Relaxed point defects in Bi2Se3 (C2/m)

Each is one defect in a periodic cell, named by the atoms that it adds and removes. Nearby atoms may have rearranged, and its site needn't be the most stable one. Unless it was free, the lattice is the bulk crystal's, which may come from another functional.

One interstitial Ga atom (Bi20GaSe30, charge +3), relaxed in r2SCAN+rVV10:
51
Lattice="-0.5838 0 9.5391 7.4616 -10.1101 -0.0381 7.4616 10.1101 -0.0381" pbc="T T T"
Ga 8.58 -4.043 0.544
Se 2.546 -0.046 1.332
Se 10.006 2.072 1.291
Se 6.402 4.066 1.294
Se 9.94 6.067 1.312
Se 6.403 8.07 1.294
Se 9.708 -6.035 1.381
Se 9.71 -2.053 1.379
Se 6.388 -8.164 1.455
Se 6.426 -4.042 1.513
Se 6.39 0.081 1.454
Bi 7.591 6.067 2.723
Bi 0.243 -0.101 2.79
Bi 11.49 0.205 2.834
Bi 7.703 2.125 2.753
Bi 11.253 4.093 2.837
Bi 11.366 -4.043 2.871
Bi 3.793 -2.07 2.875
Bi 4.023 1.827 2.873
Bi 7.555 -6.264 3.081
Bi 7.558 -1.82 3.078
Se 9.298 -4.045 4.602
Se 9.341 0.036 4.56
Se 1.877 1.986 4.601
Se 1.848 -2.03 4.747
Se 12.525 -2.022 4.658
Se 5.062 4.044 4.697
Se 9.308 4.055 4.709
Se 5.08 -4.045 4.848
Se 12.441 2 4.819
Se 4.979 0.023 4.854
Bi 10.551 -2.022 6.532
Bi 3.091 4.043 6.573
Bi 6.797 6.064 6.639
Bi 6.633 -6.257 6.657
Bi 3.061 -4.046 6.67
Bi 6.635 -1.836 6.652
Bi 14.156 -0.06 6.668
Bi 10.41 2.008 6.716
Bi 6.696 2.08 6.706
Bi 2.953 0.012 6.755
Se 8.115 -4.047 7.738
Se 4.453 6.066 8.036
Se 7.927 -8.164 8.11
Se 11.84 -0.038 8.104
Se 7.927 0.07 8.108
Se 4.381 2.057 8.144
Se 7.955 4.06 8.124
Se 7.951 8.068 8.124
Se 4.407 -6.106 8.181
Se 4.41 -1.987 8.179

One interstitial Ga atom (Bi20GaSe30, charge +1), relaxed in r2SCAN+rVV10:
51
Lattice="-0.5838 0 9.5391 7.4616 -10.1101 -0.0381 7.4616 10.1101 -0.0381" pbc="T T T"
Se 6.45 -8.054 1.27
Se 9.941 -6.074 1.274
Se 6.396 -4.028 1.312
Se 2.446 0.028 1.292
Se 6.397 -0.02 1.312
Se 9.943 2.032 1.268
Se 6.45 4.011 1.266
Se 9.908 6.039 1.253
Se 6.415 8.086 1.254
Se 9.758 -2.023 1.598
Bi 7.616 -6.065 2.716
Bi 11.361 -4.117 2.686
Bi 3.78 -2.022 2.737
Bi 0.141 -0.007 2.745
Bi 11.36 0.076 2.684
Bi 7.617 2.018 2.708
Bi 7.605 6.067 2.707
Bi 3.867 1.977 2.799
Bi 11.329 4.089 2.76
Bi 7.365 -2.025 2.904
Se 9.384 -4.059 4.598
Se 1.817 -2.022 4.602
Se 9.381 0.016 4.593
Se 1.878 2.034 4.632
Se 9.339 4.03 4.594
Se 5.016 -4.028 4.726
Se 12.623 -2.022 4.699
Se 5.018 -0.018 4.726
Se 12.539 2.029 4.733
Se 5.078 4.036 4.774
Ga 10.378 -2.02 5.52
Bi 6.735 -6.084 6.537
Bi 6.735 2.043 6.535
Bi 3.026 -4.03 6.581
Bi 6.752 -2.023 6.634
Bi 3.027 -0.015 6.581
Bi 14.186 -0.028 6.578
Bi 10.532 2.058 6.601
Bi 3.07 4.006 6.643
Bi 6.721 6.093 6.619
Se 8.003 -8.053 7.954
Se 4.462 -6.027 8.043
Se 4.466 1.979 8.044
Se 8.002 4.007 7.956
Se 8.025 8.087 8.006
Se 7.926 -4.045 8.061
Se 4.425 -2.023 8.053
Se 7.932 -0.004 8.057
Bi 10.321 -2.016 8.193
Se 12.033 0.228 8.242
Se 4.567 5.838 8.28

One interstitial Ga atom (Bi20GaSe30, charge +2, atomic moments summing to 0.7 μB), relaxed in r2SCAN+rVV10:
51
Lattice="-0.5838 0 9.5391 7.4616 -10.1101 -0.0381 7.4616 10.1101 -0.0381" pbc="T T T"
Ga 8.565 -4.042 0.497
Se 2.532 -0.056 1.328
Se 9.992 2.081 1.291
Se 6.424 4.061 1.301
Se 9.96 6.067 1.348
Se 6.423 8.074 1.302
Se 9.788 -6.009 1.353
Se 9.791 -2.077 1.352
Se 6.405 -8.129 1.468
Se 6.404 0.044 1.467
Se 6.427 -4.042 1.56
Bi 7.609 6.068 2.739
Bi 11.397 -4.043 2.827
Bi 0.24 -0.082 2.805
Bi 11.46 0.16 2.777
Bi 3.994 1.87 2.814
Bi 7.699 2.104 2.767
Bi 3.809 -2.051 2.915
Bi 11.271 4.075 2.876
Bi 7.608 -6.243 3.086
Bi 7.607 -1.843 3.082
Se 9.34 -4.045 4.58
Se 9.357 0.044 4.556
Se 1.895 1.978 4.595
Se 12.528 -2.003 4.681
Se 5.068 4.024 4.719
Se 9.292 4.045 4.719
Se 1.829 -2.022 4.756
Se 5.032 -4.044 4.875
Se 4.977 0.019 4.885
Se 12.438 2.004 4.85
Bi 10.524 -2.016 6.53
Bi 6.618 -6.28 6.57
Bi 6.615 -1.811 6.567
Bi 3.065 4.037 6.569
Bi 6.758 6.065 6.626
Bi 3.038 -4.044 6.747
Bi 14.145 -0.052 6.662
Bi 10.416 2.027 6.749
Bi 6.684 2.069 6.701
Bi 2.956 -0.007 6.785
Se 8.065 -4.046 7.683
Se 4.424 6.066 8.036
Se 7.917 -8.145 8.097
Se 7.915 0.049 8.096
Se 11.837 -0.04 8.114
Se 7.919 4.06 8.119
Se 7.92 8.067 8.119
Se 4.413 -6.079 8.192
Se 4.412 -2.01 8.194
Se 4.376 2.057 8.152
